Relaxed structures from a DFT study of a free-standing (110) film of 10 cation layers cut from zinc blende (F-43m) AlN; indexed on a 4.4 × 4.4 × 4.4 Å cell, 2×2 cell, with 3 HF taken up on each face per 54 Å² cell

They can include metastable forms, forms that only their symmetry keeps from distorting, and reference structures, such as a clean host or a free molecule. Many lattices were held, and may come from another functional. Learned potentials proposed many of the starting structures, and made any amorphous part.

A film (40 Al, 6 F, 6 H and 40 N atoms), relaxed in r2SCAN+rVV10:
92
Lattice="6.1694 0 0 0 8.7248 0 0 0 30.7" pbc="T T F"
F 3.181 5.351 7.018
F 6.085 5.355 7.007
F 3.157 1.092 7.105
H 4.553 2.738 7.623
H 1.623 2.755 7.593
H 4.637 7.049 7.62
N 1.548 3.328 8.441
Al 0.001 4.406 8.367
Al 3.095 4.408 8.381
N 4.622 7.676 8.437
Al 3.042 8.716 8.387
N 4.633 3.318 8.466
N 1.574 7.691 8.49
Al 0.054 8.533 8.625
N 6.159 1.105 9.939
Al 1.561 2.167 9.949
N 0.005 5.449 9.94
Al 1.562 6.549 9.913
N 3.098 1.095 9.955
Al 4.614 2.178 9.963
N 3.09 5.439 9.953
Al 4.62 6.507 9.967
N 1.544 3.265 11.485
N 4.634 3.273 11.497
Al 0.007 4.363 11.486
Al 3.087 4.357 11.495
N 1.546 7.623 11.511
N 4.634 7.631 11.484
Al 0.013 8.714 11.516
Al 3.082 8.719 11.485
N 0.005 1.091 13.038
N 3.09 1.087 13.033
Al 1.55 2.18 13.034
Al 4.63 2.181 13.037
N 0.005 5.447 13.035
N 3.09 5.447 13.038
Al 1.547 6.538 13.041
Al 4.633 6.538 13.035
N 1.548 3.269 14.577
N 4.632 3.268 14.581
Al 0.004 4.358 14.577
Al 3.091 4.359 14.581
N 1.547 7.63 14.585
N 4.633 7.631 14.575
Al 0.006 8.721 14.583
Al 3.089 8.721 14.574
N 0.006 1.088 16.125
N 3.09 1.087 16.115
Al 1.549 2.178 16.118
Al 4.631 2.178 16.124
N 0.005 5.449 16.119
N 3.091 5.45 16.124
Al 1.547 6.54 16.125
Al 4.633 6.541 16.119
N 1.548 3.273 17.662
N 4.633 3.268 17.666
Al 0.003 4.363 17.663
Al 3.093 4.361 17.667
N 1.548 7.629 17.667
N 4.633 7.629 17.662
Al 0.006 8.72 17.666
Al 3.09 8.719 17.659
N 0.008 1.088 19.216
N 3.09 1.079 19.189
Al 1.556 2.171 19.184
Al 4.625 2.176 19.215
N 3.088 5.447 19.216
N 0.008 5.455 19.203
Al 1.551 6.545 19.215
Al 4.63 6.539 19.205
N 4.641 3.277 20.745
Al 6.157 4.359 20.736
N 4.633 7.621 20.747
Al 6.164 8.689 20.734
Al 3.106 0.006 20.788
N 1.533 3.287 20.761
Al 3.104 4.348 20.751
N 1.549 7.63 20.761
Al 1.598 1.99 22.075
N 3.118 1.149 22.21
N 0.007 5.5 22.234
N 6.166 1.133 22.263
Al 4.587 2.173 22.313
N 3.091 5.509 22.258
Al 1.544 6.586 22.333
Al 4.638 6.59 22.319
H 0.012 0.506 23.08
H 3.167 4.936 23.107
H 6.095 4.919 23.077
F 4.703 3.274 23.595
F 1.459 7.536 23.693
F 4.723 7.534 23.681

A film (40 Al, 6 F, 6 H and 40 N atoms), relaxed in r2SCAN+rVV10:
92
Lattice="6.1694 0 0 0 8.7248 0 0 0 30.7" pbc="T T F"
F 3.174 5.349 6.999
F 6.079 5.348 7.013
F 6.103 1.087 7.097
H 4.709 2.733 7.616
H 1.468 2.75 7.585
H 4.625 7.043 7.613
N 1.543 3.322 8.434
Al 3.091 4.4 8.359
Al 6.165 4.404 8.374
N 4.639 7.671 8.43
Al 0.049 8.71 8.38
N 4.627 3.313 8.459
N 1.518 7.686 8.482
Al 3.037 8.527 8.617
N 3.102 1.1 9.932
N 6.162 1.09 9.948
Al 1.53 2.161 9.941
N 0.001 5.434 9.946
N 3.086 5.443 9.932
Al 1.529 6.544 9.905
Al 4.647 2.172 9.956
Al 4.64 6.502 9.959
N 1.546 3.259 11.476
N 4.627 3.267 11.49
Al 0.004 4.351 11.487
Al 3.084 4.357 11.477
N 1.545 7.617 11.503
N 4.626 7.625 11.477
Al 0.009 8.713 11.478
Al 3.078 8.708 11.508
N 0 1.08 13.027
N 3.086 1.085 13.03
Al 1.541 2.173 13.024
Al 4.631 2.174 13.03
N 0 5.441 13.03
N 3.086 5.441 13.025
Al 1.543 6.532 13.033
Al 4.627 6.532 13.027
N 1.542 3.262 14.566
N 4.628 3.261 14.574
Al 3.086 4.352 14.566
Al 6.169 4.353 14.573
N 1.543 7.624 14.577
N 4.627 7.625 14.567
Al 0.001 8.714 14.569
Al 3.084 8.714 14.575
N 0 1.079 16.113
N 3.084 1.082 16.117
Al 1.541 2.17 16.105
Al 4.628 2.171 16.116
N 3.085 5.442 16.106
N 6.168 5.445 16.115
Al 1.543 6.534 16.117
Al 4.625 6.535 16.112
N 1.54 3.265 17.645
Al 3.087 4.354 17.65
N 4.627 3.26 17.658
Al 6.166 4.357 17.658
N 1.542 7.624 17.66
N 4.625 7.624 17.656
Al 3.083 8.713 17.659
Al 6.168 8.712 17.655
N 3.08 1.088 19.211
N 6.167 1.089 19.199
Al 1.538 2.173 19.164
Al 4.623 2.181 19.208
N 0.001 5.441 19.205
N 3.084 5.428 19.179
Al 1.552 6.528 19.209
Al 4.618 6.523 19.201
N 1.533 3.27 20.74
N 1.537 7.641 20.734
N 4.631 7.623 20.731
Al 3.099 8.668 20.72
Al 6.159 8.668 20.706
N 4.627 3.258 20.759
Al 3.093 4.401 20.797
Al 6.15 4.37 20.751
Al 1.554 2.044 22.066
N 0.008 1.114 22.24
N 3.06 5.497 22.218
N 3.118 1.148 22.28
Al 4.661 2.227 22.319
N 6.156 5.51 22.251
Al 1.585 6.524 22.322
Al 4.549 6.513 22.324
H 0.021 0.472 23.044
H 3.104 0.502 23.081
H 6.096 4.919 23.088
F 1.514 7.687 23.549
F 4.626 7.677 23.548
F 4.901 3.136 23.701

A film (40 Al, 6 F, 6 H and 40 N atoms), relaxed in r2SCAN+rVV10:
92
Lattice="6.1694 0 0 0 8.7248 0 0 0 30.7" pbc="T T F"
F 2.803 0.965 6.992
F 0.023 5.514 7.143
F 3.082 5.505 7.142
H 1.611 2.748 7.602
H 1.515 7.025 7.647
H 4.602 7.055 7.61
Al 3.045 0.055 8.373
N 1.551 3.338 8.44
Al 3.158 4.342 8.367
Al 6.121 4.353 8.371
N 4.588 7.701 8.41
N 4.646 3.326 8.474
N 1.528 7.668 8.451
Al 6.151 8.598 8.625
N 0.004 1.099 9.95
N 3.08 1.086 9.933
Al 1.557 2.198 9.939
Al 4.613 2.229 9.894
N 0 5.47 9.959
N 3.075 5.452 9.959
Al 1.548 6.498 9.985
Al 4.608 6.497 9.971
Al 0 0.002 11.526
Al 3.084 0.01 11.485
N 1.537 3.27 11.485
N 4.624 3.257 11.512
Al 3.09 4.352 11.488
Al 6.155 4.357 11.483
N 1.541 7.643 11.493
N 4.628 7.642 11.48
N 3.081 1.09 13.035
N 6.168 1.095 13.045
Al 1.542 2.187 13.032
Al 4.622 2.184 13.042
N 3.083 5.454 13.031
N 6.167 5.454 13.034
Al 1.541 6.542 13.037
Al 4.625 6.543 13.033
Al 3.082 0.001 14.578
Al 6.169 -0.001 14.585
N 1.541 3.275 14.574
N 4.625 3.272 14.586
Al 3.085 4.365 14.574
Al 6.166 4.365 14.577
N 1.54 7.635 14.579
N 4.625 7.636 14.574
N 3.083 1.092 16.123
N 6.169 1.091 16.123
Al 1.541 2.183 16.112
Al 4.626 2.183 16.125
N 3.084 5.455 16.113
N 6.167 5.456 16.121
Al 1.542 6.545 16.123
Al 4.624 6.546 16.119
Al 3.083 0 17.665
N 1.54 3.277 17.652
N 4.627 3.272 17.667
Al 3.087 4.366 17.658
Al 6.166 4.369 17.664
N 1.541 7.635 17.666
N 4.625 7.636 17.664
Al 6.168 8.724 17.664
N 3.08 1.099 19.218
N 6.167 1.1 19.207
Al 1.539 2.185 19.171
Al 4.624 2.192 19.216
N 3.084 5.44 19.187
N 0.002 5.452 19.212
Al 1.553 6.539 19.216
Al 4.618 6.534 19.209
N 1.534 3.281 20.748
N 4.632 7.634 20.738
N 1.538 7.651 20.741
Al 3.1 8.679 20.727
Al 6.16 8.679 20.714
N 4.628 3.269 20.767
Al 3.095 4.412 20.805
Al 6.15 4.381 20.759
Al 1.556 2.054 22.073
N 0.009 1.125 22.248
N 3.062 5.508 22.225
N 3.119 1.159 22.288
Al 4.662 2.237 22.327
N 6.157 5.52 22.258
Al 1.586 6.534 22.328
Al 4.55 6.524 22.331
H 0.023 0.482 23.052
H 3.105 0.512 23.088
H 6.097 4.929 23.096
F 1.515 7.697 23.556
F 4.627 7.687 23.555
F 4.903 3.147 23.708
